Relaxed structures from a DFT study of Mo on Al's site at the antiphase boundary on (111) in Al3Sc (Pm-3m); with a shift of 1/2[1-10]

They can include metastable forms, forms that only their symmetry keeps from distorting, and reference structures, such as a clean host or a free molecule. Many lattices were held, and may come from another functional. Learned potentials proposed many of the starting structures, and made any amorphous part.

A periodic cell with the fault and a point defect at one site (89 Al, 1 Mo and 30 Sc atoms), relaxed in r2SCAN:
120
Lattice="8.668 -5.0045 0 0 10.0089 0 -1.3233 -0.764 23.8089" pbc="T T T"
Sc 5.728 -3.375 1.203
Al 1.394 -0.871 1.208
Al 4.282 -0.872 1.209
Al 7.173 -0.874 1.204
Al -0.052 1.631 1.207
Sc 2.837 1.631 1.207
Al 5.727 1.63 1.206
Al 1.393 4.134 1.206
Al 4.283 4.134 1.207
Al 7.173 4.132 1.207
Sc -0.051 6.635 1.202
Al 2.837 6.636 1.21
Al 7.169 -4.202 3.577
Sc 2.844 -1.696 3.57
Al 5.731 -1.706 3.572
Al 1.396 0.803 3.579
Al 4.283 0.803 3.577
Al 7.18 0.803 3.57
Sc -0.048 3.304 3.559
Al 2.839 3.306 3.578
Sc 5.729 3.299 3.564
Al 1.392 5.812 3.575
Al 4.29 5.81 3.576
Al -0.05 8.304 3.576
Al 4.294 -2.518 5.942
Al 7.182 -2.529 5.935
Sc -0.051 -0.033 5.949
Sc 5.738 -0.033 5.933
Al 1.397 2.481 5.935
Al 7.172 2.469 5.934
Al -0.043 4.979 5.932
Sc 2.844 4.994 5.948
Al 5.731 4.981 5.93
Al 1.404 7.487 5.94
Al 2.85 -0.031 5.958
Al 4.303 2.48 5.952
Sc 5.741 -3.363 8.317
Al 7.172 -0.856 8.292
Al 1.383 -0.848 8.312
Al -0.051 1.634 8.319
Sc 2.824 1.675 8.312
Al 7.179 4.136 8.296
Al 1.416 4.178 8.316
Al 4.269 4.177 8.294
Sc -0.044 6.648 8.308
Al 2.851 6.676 8.313
Al 4.342 -0.781 8.405
Al 5.701 1.607 8.356
Sc 2.855 -1.655 10.628
Sc -0.053 3.338 10.57
Sc 5.733 3.339 10.583
Al 5.716 -1.596 10.747
Al 7.059 0.798 10.656
Al 1.475 0.853 10.747
Al 7.199 -4.174 10.769
Mo 4.286 0.871 10.758
Al 2.862 3.302 10.764
Al 1.389 5.832 10.776
Al 4.304 5.856 10.753
Al -0.046 8.324 10.777
Al 2.935 0.011 13.04
Al 5.724 -0.003 12.983
Al 4.364 -2.501 13.102
Al 0.061 0.01 13.116
Al 7.239 2.527 13.075
Al 1.447 2.558 13.086
Al -0.029 5.031 13.07
Al 2.89 5.02 13.089
Al 5.809 5.02 13.083
Sc 4.339 2.521 13.244
Sc 7.255 -2.502 13.271
Sc 1.46 7.508 13.29
Al 7.264 -0.808 15.542
Al 2.92 1.67 15.532
Al 5.831 1.677 15.519
Sc 1.479 4.198 15.532
Al 4.383 4.192 15.544
Sc 7.283 4.191 15.537
Al 2.948 6.683 15.546
Al 5.815 -3.332 15.551
Al 1.502 -0.806 15.551
Sc 4.386 -0.825 15.55
Al 0.055 1.689 15.551
Al 0.03 6.683 15.556
Al 7.278 -4.147 17.919
Al 2.935 -1.655 17.915
Al 5.834 -1.652 17.923
Sc 1.502 0.854 17.909
Al 4.386 0.858 17.912
Sc 7.271 0.854 17.904
Al 0.044 3.352 17.911
Al 2.942 3.358 17.915
Al 5.824 3.352 17.908
Al 1.494 5.861 17.92
Sc 4.388 5.856 17.908
Al 0.054 8.36 17.92
Al 4.396 -2.479 20.282
Sc 7.285 -2.479 20.295
Al 0.058 0.023 20.282
Al 2.956 0.023 20.279
Al 5.837 0.022 20.281
Al 1.505 2.531 20.278
Sc 4.395 2.526 20.289
Al 7.284 2.529 20.279
Al 0.064 5.028 20.276
Al 2.946 5.026 20.28
Al 5.845 5.024 20.277
Sc 1.505 7.531 20.297
Al 5.844 -3.309 22.649
Al 1.51 -0.806 22.65
Al 7.289 -0.808 22.648
Al 0.064 1.698 22.649
Al 2.956 1.695 22.648
Al 5.842 1.696 22.648
Al 4.399 4.198 22.648
Al 0.065 6.7 22.649
Al 2.954 6.7 22.65
Sc 4.399 -0.807 22.651
Sc 1.509 4.198 22.65
Sc 7.289 4.198 22.651

A periodic cell with the fault and a point defect at one site (89 Al, 1 Mo and 30 Sc atoms), relaxed in r2SCAN:
120
Lattice="8.668 -5.0045 0 0 10.0089 0 -1.3233 -0.764 23.8089" pbc="T T T"
Sc 5.715 -3.374 1.202
Al 1.382 -0.871 1.208
Al 4.271 -0.87 1.206
Al 7.162 -0.873 1.206
Al -0.063 1.632 1.208
Sc 2.829 1.633 1.205
Al 5.717 1.631 1.204
Al 1.382 4.134 1.206
Al 4.271 4.135 1.204
Al 7.162 4.135 1.207
Sc -0.065 6.636 1.202
Al 2.825 6.64 1.206
Al 7.157 -4.208 3.578
Sc 2.824 -1.701 3.569
Al 5.718 -1.714 3.58
Al 1.381 0.797 3.578
Al 4.269 0.796 3.581
Al 7.164 0.798 3.574
Sc -0.061 3.296 3.569
Al 2.824 3.299 3.581
Sc 5.713 3.298 3.565
Al 1.375 5.809 3.58
Al 4.273 5.806 3.574
Al -0.066 8.302 3.578
Al 4.278 -2.54 5.935
Al 7.173 -2.542 5.945
Sc 5.723 -0.043 5.948
Al 7.166 2.468 5.94
Al -0.061 4.974 5.935
Sc 2.824 4.978 5.948
Al 5.721 4.972 5.94
Al 1.385 7.483 5.945
Sc -0.058 -0.034 5.959
Al 2.827 -0.04 5.963
Al 1.379 2.468 5.963
Al 4.276 2.469 5.958
Sc 5.718 -3.381 8.318
Al 4.303 -0.871 8.3
Al 7.164 -0.885 8.301
Sc 2.832 1.635 8.339
Al 5.714 1.616 8.316
Al 4.256 4.141 8.316
Al 7.176 4.143 8.309
Al 1.397 4.162 8.3
Sc -0.069 6.643 8.318
Al 2.815 6.647 8.301
Al 1.35 -0.813 8.421
Al -0.029 1.575 8.421
Sc 2.874 -1.709 10.597
Sc -0.043 3.343 10.597
Sc 5.747 3.318 10.576
Al 4.262 0.796 10.748
Al 7.182 0.833 10.725
Al 2.82 3.293 10.748
Al 4.312 5.803 10.725
Al 7.291 -4.211 10.764
Al 5.752 -1.698 10.765
Al 1.405 5.831 10.765
Al -0.001 8.419 10.764
Mo 1.446 0.835 11.008
Al 7.254 2.529 13.048
Al 5.817 5.018 13.048
Al 4.385 -2.506 13.073
Al 0.04 0.023 13.119
Al 2.936 -0.021 13.095
Al 5.817 0.008 13.064
Al 1.45 2.553 13.095
Al 2.916 5.034 13.064
Al 0.022 5.05 13.073
Sc 4.323 2.496 13.211
Sc 7.278 -2.495 13.266
Sc 1.478 7.551 13.266
Al 5.82 -3.312 15.537
Sc 4.394 -0.799 15.507
Al 7.279 -0.789 15.536
Al 2.936 1.695 15.549
Al 5.846 1.707 15.515
Sc 1.505 4.204 15.507
Al 4.401 4.209 15.515
Sc 7.295 4.212 15.506
Al 0.042 6.696 15.537
Al 2.956 6.699 15.536
Al 1.51 -0.791 15.551
Al 0.07 1.703 15.551
Al 7.282 -4.137 17.905
Al 2.945 -1.638 17.903
Al 5.838 -1.634 17.903
Sc 1.506 0.87 17.916
Al 4.394 0.869 17.903
Sc 7.282 0.87 17.897
Al 0.054 3.369 17.903
Al 2.95 3.371 17.903
Al 5.832 3.367 17.888
Al 1.504 5.872 17.903
Sc 4.394 5.871 17.897
Al 0.058 8.375 17.905
Al 4.395 -2.464 20.268
Sc 7.285 -2.469 20.284
Al 0.057 0.033 20.278
Al 2.955 0.034 20.273
Al 5.838 0.034 20.272
Al 1.507 2.542 20.273
Sc 4.395 2.537 20.282
Al 7.283 2.541 20.27
Al 0.064 5.038 20.268
Al 2.949 5.039 20.272
Al 5.842 5.037 20.27
Sc 1.505 7.543 20.284
Al 5.838 -3.302 22.644
Al 1.504 -0.802 22.647
Sc 4.395 -0.801 22.643
Al 7.284 -0.802 22.644
Al 0.058 1.704 22.647
Al 2.949 1.703 22.644
Al 5.837 1.701 22.644
Sc 1.503 4.207 22.643
Al 4.392 4.205 22.644
Sc 7.281 4.204 22.647
Al 0.059 6.707 22.644
Al 2.947 6.709 22.644

A periodic cell with the fault and a point defect at one site (89 Al, 1 Mo and 30 Sc atoms), relaxed in r2SCAN:
120
Lattice="8.668 -5.0045 0 0 10.0089 0 -1.3233 -0.764 23.8089" pbc="T T T"
Sc 5.726 -3.379 1.205
Al 1.393 -0.873 1.204
Al 4.284 -0.873 1.207
Al 7.169 -0.874 1.204
Al -0.052 1.628 1.206
Sc 2.839 1.629 1.207
Al 5.728 1.629 1.204
Al 1.39 4.131 1.208
Al 4.283 4.13 1.205
Al 7.173 4.131 1.204
Sc -0.054 6.634 1.198
Al 2.836 6.636 1.207
Al 7.162 -4.214 3.578
Sc 2.84 -1.701 3.562
Al 5.726 -1.709 3.567
Al 1.396 0.796 3.566
Al 4.281 0.806 3.582
Al 7.175 0.795 3.571
Sc -0.054 3.289 3.562
Al 2.844 3.29 3.58
Sc 5.731 3.295 3.554
Al 1.383 5.804 3.565
Al 4.292 5.798 3.577
Al -0.05 8.297 3.572
Al 7.167 -2.552 5.928
Al 4.277 -2.532 5.933
Sc -0.041 -0.037 5.936
Al 2.846 -0.017 5.928
Sc 5.733 -0.042 5.94
Al 1.391 2.471 5.935
Al 7.176 2.464 5.923
Al -0.055 4.962 5.943
Sc 2.816 4.982 5.919
Al 1.397 7.481 5.947
Al 4.317 2.53 6.018
Al 5.697 4.923 6.008
Sc 5.735 -3.335 8.315
Al 1.361 -0.871 8.301
Al 4.291 -0.848 8.304
Al 7.163 -0.845 8.295
Al -0.059 1.631 8.304
Sc 2.818 1.621 8.327
Al 5.686 1.721 8.274
Al 7.085 4.132 8.264
Al 1.485 4.163 8.335
Mo 4.269 4.163 8.303
Sc -0.062 6.64 8.308
Al 2.85 6.57 8.324
Sc 2.829 -1.672 10.578
Sc -0.063 3.33 10.576
Sc 5.716 3.318 10.583
Al 4.235 5.788 10.607
Al 1.399 0.833 10.748
Al 7.142 0.809 10.7
Al 2.873 3.351 10.687
Al 7.191 -4.184 10.792
Al 5.715 -1.707 10.789
Al 4.287 0.815 10.797
Al 1.367 5.846 10.778
Al -0.054 8.334 10.758
Al 4.355 -2.476 13.074
Al 0.041 0.024 13.126
Al 2.92 0.011 13.092
Al 5.816 0.011 13.129
Al 1.485 2.54 13.064
Al 7.246 2.519 13.082
Al 0.016 5.033 13.076
Al 2.931 5.026 13.063
Al 5.792 5.032 13.067
Sc 7.264 -2.484 13.28
Sc 4.369 2.516 13.284
Sc 1.466 7.534 13.281
Al 7.283 -0.794 15.549
Al 0.066 1.698 15.547
Sc 1.509 4.203 15.527
Al 4.391 4.213 15.547
Sc 7.273 4.202 15.541
Al 2.955 6.705 15.546
Al 5.818 -3.311 15.551
Al 1.5 -0.796 15.552
Sc 4.389 -0.8 15.554
Al 2.933 1.69 15.557
Al 5.839 1.695 15.552
Al 0.04 6.694 15.55
Al 7.282 -4.136 17.921
Al 2.938 -1.643 17.92
Al 5.841 -1.636 17.925
Sc 1.503 0.867 17.913
Al 4.394 0.867 17.926
Sc 7.282 0.867 17.91
Al 0.052 3.365 17.914
Al 2.95 3.369 17.92
Al 5.828 3.364 17.918
Al 1.504 5.872 17.919
Sc 4.394 5.872 17.908
Al 0.061 8.372 17.923
Al 4.398 -2.466 20.28
Sc 7.29 -2.47 20.296
Al 0.061 0.03 20.284
Al 2.957 0.029 20.28
Al 5.841 0.031 20.282
Al 1.51 2.54 20.28
Sc 4.398 2.535 20.298
Al 7.288 2.538 20.28
Al 0.068 5.036 20.278
Al 2.951 5.035 20.282
Al 5.847 5.034 20.279
Sc 1.509 7.539 20.297
Al 5.846 -3.305 22.65
Sc 4.401 -0.803 22.648
Al 7.29 -0.804 22.648
Al 0.065 1.7 22.65
Al 5.844 1.699 22.649
Al 4.4 4.2 22.65
Sc 7.29 4.202 22.647
Al 0.066 6.704 22.647
Al 2.956 6.705 22.649
Al 1.511 -0.804 22.651
Al 2.956 1.699 22.651
Sc 1.509 4.202 22.651

A periodic cell with the fault and a point defect at one site (89 Al, 1 Mo and 30 Sc atoms), relaxed in r2SCAN:
120
Lattice="8.668 -5.0045 0 0 10.0089 0 -1.3233 -0.764 23.8089" pbc="T T T"
Sc 5.735 -3.34 1.202
Al 4.273 -0.869 1.205
Al 7.171 -0.854 1.205
Al -0.06 1.635 1.204
Sc 2.811 1.604 1.203
Al 5.685 1.725 1.18
Mo 4.272 4.138 1.204
Al 7.069 4.12 1.18
Al 1.478 4.152 1.23
Al 2.861 6.549 1.227
Sc -0.06 6.638 1.202
Al 1.377 9.126 1.204
Al 2.848 3.352 3.495
Al 4.24 5.76 3.491
Al 7.152 -4.196 3.576
Sc 2.809 -1.691 3.559
Al 5.695 -1.719 3.584
Al 1.385 0.825 3.582
Al 4.26 0.8 3.577
Al 7.152 0.804 3.558
Sc -0.084 3.31 3.56
Sc 5.723 3.298 3.578
Al 1.365 5.813 3.579
Al -0.07 8.311 3.561
Al 4.259 -2.538 5.921
Al 7.162 -2.521 5.941
Sc -0.072 -0.02 5.942
Al 2.815 -0.033 5.936
Sc 5.699 -0.033 5.943
Al 1.377 2.483 5.922
Al 4.255 2.483 5.925
Al 7.152 2.473 5.935
Al -0.076 4.977 5.93
Al 5.697 4.987 5.92
Al 1.379 7.488 5.935
Sc 2.809 4.983 5.951
Sc 5.705 -3.365 8.306
Al 1.369 -0.86 8.303
Al 4.274 -0.854 8.297
Al 7.144 -0.862 8.303
Al -0.074 1.637 8.3
Sc 2.818 1.644 8.304
Al 5.705 1.629 8.299
Al 4.253 4.145 8.302
Al 1.384 4.153 8.3
Al 7.171 4.154 8.295
Sc -0.073 6.647 8.315
Al 2.813 6.639 8.306
Sc 2.842 -1.688 10.58
Sc -0.048 3.317 10.58
Sc 5.732 3.317 10.571
Al 1.388 0.81 10.722
Al 7.165 0.809 10.726
Al 4.277 5.815 10.722
Al 7.179 -4.187 10.774
Al 5.736 -1.69 10.772
Al 4.288 0.818 10.773
Al 2.847 3.317 10.774
Al 1.398 5.823 10.773
Al -0.042 8.323 10.777
Al 4.371 -2.481 13.077
Al 0.05 0.026 13.128
Al 2.929 0.018 13.078
Al 5.83 0.025 13.126
Al 1.482 2.523 13.076
Al 7.26 2.527 13.078
Al 0.04 5.022 13.079
Al 2.942 5.033 13.127
Al 5.817 5.023 13.079
Sc 7.265 -2.482 13.277
Sc 4.376 2.523 13.276
Sc 1.485 7.529 13.277
Sc 4.401 -0.805 15.539
Al 7.292 -0.798 15.549
Al 0.074 1.695 15.55
Al 5.854 1.696 15.548
Sc 1.51 4.2 15.543
Al 4.402 4.209 15.55
Sc 7.292 4.201 15.541
Al 2.964 6.7 15.549
Al 5.831 -3.316 15.555
Al 1.514 -0.796 15.551
Al 2.941 1.689 15.555
Al 0.053 6.693 15.553
Al 7.295 -4.143 17.924
Al 2.953 -1.643 17.919
Al 5.85 -1.641 17.921
Sc 1.52 0.863 17.911
Al 4.407 0.861 17.92
Sc 7.295 0.862 17.904
Al 0.059 3.358 17.919
Al 2.963 3.364 17.922
Al 5.844 3.359 17.916
Al 1.515 5.871 17.924
Sc 4.406 5.865 17.912
Al 0.073 8.37 17.922
Al 4.411 -2.469 20.273
Sc 7.298 -2.48 20.297
Al 0.07 0.025 20.275
Al 2.968 0.035 20.287
Al 5.852 0.024 20.283
Al 1.527 2.525 20.288
Sc 4.415 2.527 20.289
Al 7.301 2.534 20.28
Al 0.074 5.033 20.272
Al 2.973 5.029 20.291
Al 5.85 5.027 20.285
Sc 1.525 7.539 20.298
Al 5.841 -3.326 22.636
Al 1.527 -0.787 22.638
Sc 4.413 -0.814 22.647
Al 0.067 1.696 22.646
Al 5.855 1.696 22.642
Sc 1.497 4.209 22.625
Sc 7.305 4.198 22.646
Al 2.958 6.706 22.647
Al 7.291 -0.81 22.661
Al 2.987 1.75 22.729
Al 4.374 4.15 22.726
Al 0.073 6.706 22.66

A periodic cell with the fault and a point defect at one site (89 Al, 1 Mo and 30 Sc atoms), relaxed in r2SCAN:
120
Lattice="8.668 -5.0045 0 0 10.0089 0 -1.3233 -0.764 23.8089" pbc="T T T"
Al 8.574 -3.46 1.227
Sc 5.701 -3.342 1.202
Al 4.265 -0.855 1.205
Al 7.164 -0.87 1.204
Sc 2.829 1.633 1.203
Al 5.751 1.721 1.179
Al 1.392 4.121 1.205
Al 4.366 4.12 1.179
Mo 7.164 4.136 1.203
Sc -0.043 6.609 1.202
Al 2.829 6.639 1.204
Al 1.29 9.155 1.227
Al 7.196 -4.251 3.492
Al -0.083 8.357 3.492
Sc 2.848 -1.696 3.56
Al 5.739 -1.721 3.585
Al 1.4 0.808 3.576
Al 4.282 0.802 3.562
Al 7.174 0.802 3.573
Sc -0.045 3.315 3.56
Al 2.835 3.307 3.562
Sc 5.711 3.297 3.576
Al 1.379 5.831 3.585
Al 4.282 5.812 3.573
Al 4.284 -2.526 5.937
Al 7.186 -2.533 5.926
Sc -0.04 -0.023 5.949
Al 2.845 -0.029 5.929
Sc 5.735 -0.033 5.943
Al 1.398 2.478 5.929
Al 4.291 2.478 5.94
Al 7.188 2.477 5.919
Al -0.046 4.973 5.937
Sc 2.839 4.983 5.943
Al 5.739 4.986 5.919
Al 1.399 7.489 5.926
Sc 5.735 -3.365 8.306
Al 1.392 -0.857 8.303
Al 4.301 -0.855 8.301
Al 7.171 -0.861 8.3
Al -0.046 1.634 8.303
Sc 2.843 1.641 8.313
Al 5.729 1.629 8.3
Al 4.275 4.146 8.3
Al 1.41 4.152 8.301
Al 7.191 4.152 8.301
Sc -0.046 6.649 8.306
Al 2.84 6.641 8.3
Sc 2.854 -1.688 10.579
Sc -0.035 3.316 10.579
Sc 5.744 3.316 10.573
Al 1.403 0.81 10.719
Al 7.18 0.81 10.723
Al 4.291 5.813 10.723
Al 7.193 -4.188 10.775
Al 5.748 -1.69 10.773
Al 4.302 0.818 10.777
Al 2.859 3.317 10.777
Al 1.41 5.823 10.773
Al -0.03 8.323 10.775
Al 4.372 -2.482 13.077
Al 0.046 0.027 13.126
Al 2.926 0.02 13.075
Al 5.826 0.028 13.129
Al 1.481 2.524 13.075
Al 7.26 2.525 13.077
Al 0.036 5.027 13.077
Al 2.938 5.032 13.129
Al 5.816 5.025 13.077
Sc 7.263 -2.478 13.278
Sc 4.374 2.525 13.282
Sc 1.486 7.529 13.278
Al 1.499 -0.799 15.55
Sc 4.387 -0.805 15.538
Al 0.058 1.698 15.55
Sc 1.496 4.202 15.538
Sc 7.275 4.2 15.546
Al 5.818 -3.316 15.553
Al 7.278 -0.796 15.552
Al 2.926 1.689 15.553
Al 5.838 1.696 15.553
Al 4.388 4.208 15.553
Al 0.038 6.697 15.553
Al 2.95 6.701 15.552
Al 7.273 -4.138 17.924
Al 2.931 -1.645 17.916
Al 5.828 -1.64 17.924
Sc 1.494 0.863 17.904
Al 4.381 0.862 17.92
Sc 7.271 0.863 17.911
Al 0.041 3.361 17.916
Al 2.937 3.363 17.92
Al 5.818 3.359 17.917
Al 1.494 5.867 17.924
Sc 4.383 5.866 17.911
Al 0.053 8.367 17.924
Al 4.383 -2.468 20.273
Sc 7.269 -2.469 20.296
Al 0.051 0.03 20.275
Al 2.94 0.025 20.28
Al 5.825 0.035 20.29
Al 1.491 2.534 20.28
Sc 4.375 2.526 20.289
Al 7.265 2.526 20.288
Al 0.054 5.03 20.273
Al 2.942 5.027 20.29
Al 5.82 5.029 20.288
Sc 1.496 7.53 20.296
Al 5.831 -3.303 22.645
Sc 4.377 -0.814 22.646
Al 7.263 -0.788 22.637
Al 2.935 1.694 22.642
Sc 1.484 4.198 22.646
Sc 7.29 4.209 22.625
Al 0.055 6.701 22.645
Al 2.949 6.684 22.637
Al 1.498 -0.809 22.66
Al 0.048 1.702 22.66
Al 5.8 1.751 22.728
Al 4.417 4.148 22.728
